Relaxed structures: Ca3SeO6

In Ca3SeO6, every Se atom was replaced by S or Te. Each began in the structure of Ca3SeO6, and the atoms and the lattice relaxed within its symmetry.

Ca3SeO6 (R-3), relaxed in r2SCAN (VASP):
{"group": "R-3", "cell": {"a": 5.658, "c": 13.265}, "sites": [["Ca", "3a", 0, 0, 0], ["Ca", "6c", 0, 0, 0.2627], ["O", "18f", 0.0505, 0.4381, 0.2455], ["Se", "3b", 0, 0, 0.5]]}

Ca3SeO6 (R-3), relaxed in LDA (VASP):
{"group": "R-3", "cell": {"a": 5.576, "c": 13.047}, "sites": [["Ca", "3a", 0, 0, 0], ["Ca", "6c", 0, 0, 0.2637], ["O", "18f", 0.0487, 0.4338, 0.2468], ["Se", "3b", 0, 0, 0.5]]}

Ca3SeO6 (R-3), relaxed in LAK (VASP):
{"group": "R-3", "cell": {"a": 5.681, "c": 13.317}, "sites": [["Ca", "3a", 0, 0, 0], ["Ca", "6c", 0, 0, 0.2637], ["O", "18f", 0.0515, 0.2814, 0.579], ["Se", "3b", 0, 0, 0.5]]}

Ca3SeO6 (R-3), relaxed in HSE12s (VASP):
{"group": "R-3", "cell": {"a": 5.613, "c": 13.198}, "sites": [["Ca", "3a", 0, 0, 0], ["Ca", "6c", 0, 0, 0.2635], ["O", "18f", 0.0531, 0.2801, 0.578], ["Se", "3b", 0, 0, 0.5]]}

Ca3SO6 (R-3), relaxed in PBEsol (GPAW):
{"group": "R-3", "cell": {"a": 5.483, "c": 12.859}, "sites": [["Ca", "3a", 0, 0, 0], ["Ca", "6c", 0, 0, 0.2588], ["O", "18f", 0.0566, 0.4554, 0.2422], ["S", "3b", 0, 0, 0.5]]}

Ca3SO6 (R-3), relaxed in LDA (VASP):
{"group": "R-3", "cell": {"a": 5.415, "c": 12.682}, "sites": [["Ca", "3a", 0, 0, 0], ["Ca", "6c", 0, 0, 0.2582], ["O", "18f", 0.0557, 0.4542, 0.2426], ["S", "3b", 0, 0, 0.5]]}

Ca3SO6 (R-3), relaxed in LAK (VASP):
{"group": "R-3", "cell": {"a": 5.522, "c": 12.944}, "sites": [["Ca", "3a", 0, 0, 0], ["Ca", "6c", 0, 0, 0.2591], ["O", "18f", 0.0584, 0.4565, 0.2417], ["S", "3b", 0, 0, 0.5]]}

Ca3SO6 (R-3), relaxed in HSE06 (VASP):
{"group": "R-3", "cell": {"a": 5.481, "c": 12.905}, "sites": [["Ca", "3a", 0, 0, 0], ["Ca", "6c", 0, 0, 0.2584], ["O", "18f", 0.0589, 0.4588, 0.2411], ["S", "3b", 0, 0, 0.5]]}

Ca3SO6 (R-3), relaxed in WC (SIESTA):
{"group": "R-3", "cell": {"a": 5.489, "c": 12.865}, "sites": [["Ca", "3a", 0, 0, 0], ["Ca", "6c", 0, 0, 0.2575], ["O", "18f", 0.0541, 0.4542, 0.2428], ["S", "3b", 0, 0, 0.5]]}

Ca3TeO6 (R-3), relaxed in PBEsol (GPAW):
{"group": "R-3", "cell": {"a": 5.758, "c": 13.769}, "sites": [["Ca", "3a", 0, 0, 0], ["Ca", "6c", 0, 0, 0.27], ["O", "18f", 0.0415, 0.2889, 0.5826], ["Te", "3b", 0, 0, 0.5]]}

Ca3TeO6 (R-3), relaxed in LDA (VASP):
{"group": "R-3", "cell": {"a": 5.699, "c": 13.645}, "sites": [["Ca", "3a", 0, 0, 0], ["Ca", "6c", 0, 0, 0.2706], ["O", "18f", 0.0405, 0.2906, 0.5835], ["Te", "3b", 0, 0, 0.5]]}

Ca3TeO6 (R-3), relaxed in LAK (VASP):
{"group": "R-3", "cell": {"a": 5.8, "c": 13.901}, "sites": [["Ca", "3a", 0, 0, 0], ["Ca", "6c", 0, 0, 0.2699], ["O", "18f", 0.041, 0.2871, 0.582], ["Te", "3b", 0, 0, 0.5]]}

Ca3TeO6 (R-3), relaxed in HSE12s (VASP):
{"group": "R-3", "cell": {"a": 5.747, "c": 13.769}, "sites": [["Ca", "3a", 0, 0, 0], ["Ca", "6c", 0, 0, 0.2699], ["O", "18f", 0.0413, 0.286, 0.5814], ["Te", "3b", 0, 0, 0.5]]}

Ca3TeO6 (R-3), relaxed in HSE06 (VASP):
{"group": "R-3", "cell": {"a": 5.772, "c": 13.839}, "sites": [["Ca", "3a", 0, 0, 0], ["Ca", "6c", 0, 0, 0.27], ["O", "18f", 0.0411, 0.2867, 0.5816], ["Te", "3b", 0, 0, 0.5]]}

Ca3SO6 (R-3), held on the lattice of Ca3SeO6, relaxed in r2SCAN (VASP):
{"group": "R-3", "cell": {"a": 5.658, "c": 13.266}, "sites": [["Ca", "3a", 0, 0, 0], ["Ca", "6c", 0, 0, 0.2631], ["O", "18f", 0.0622, 0.2709, 0.5747], ["S", "3b", 0, 0, 0.5]]}

Ca3SO6 (R-3), held on the lattice of Ca3SeO6, relaxed in PBEsol (GPAW):
{"group": "R-3", "cell": {"a": 5.644, "c": 13.222}, "sites": [["Ca", "3a", 0, 0, 0], ["Ca", "6c", 0, 0, 0.2647], ["O", "18f", 0.0597, 0.2711, 0.5753], ["S", "3b", 0, 0, 0.5]]}

Ca3SO6 (R-3), held on the lattice of Ca3SeO6, relaxed in LDA (VASP):
{"group": "R-3", "cell": {"a": 5.576, "c": 13.048}, "sites": [["Ca", "3a", 0, 0, 0], ["Ca", "6c", 0, 0, 0.2641], ["O", "18f", 0.0595, 0.272, 0.5757], ["S", "3b", 0, 0, 0.5]]}

Ca3SO6 (R-3), held on the lattice of Ca3SeO6, relaxed in LAK (VASP):
{"group": "R-3", "cell": {"a": 5.682, "c": 13.319}, "sites": [["Ca", "3a", 0, 0, 0], ["Ca", "6c", 0, 0, 0.2641], ["O", "18f", 0.0582, 0.2694, 0.5749], ["S", "3b", 0, 0, 0.5]]}

Ca3SO6 (R-3), held on the lattice of Ca3SeO6, relaxed in HSE06 (VASP):
{"group": "R-3", "cell": {"a": 5.644, "c": 13.271}, "sites": [["Ca", "3a", 0, 0, 0], ["Ca", "6c", 0, 0, 0.2642], ["O", "18f", 0.06, 0.2684, 0.5741], ["S", "3b", 0, 0, 0.5]]}
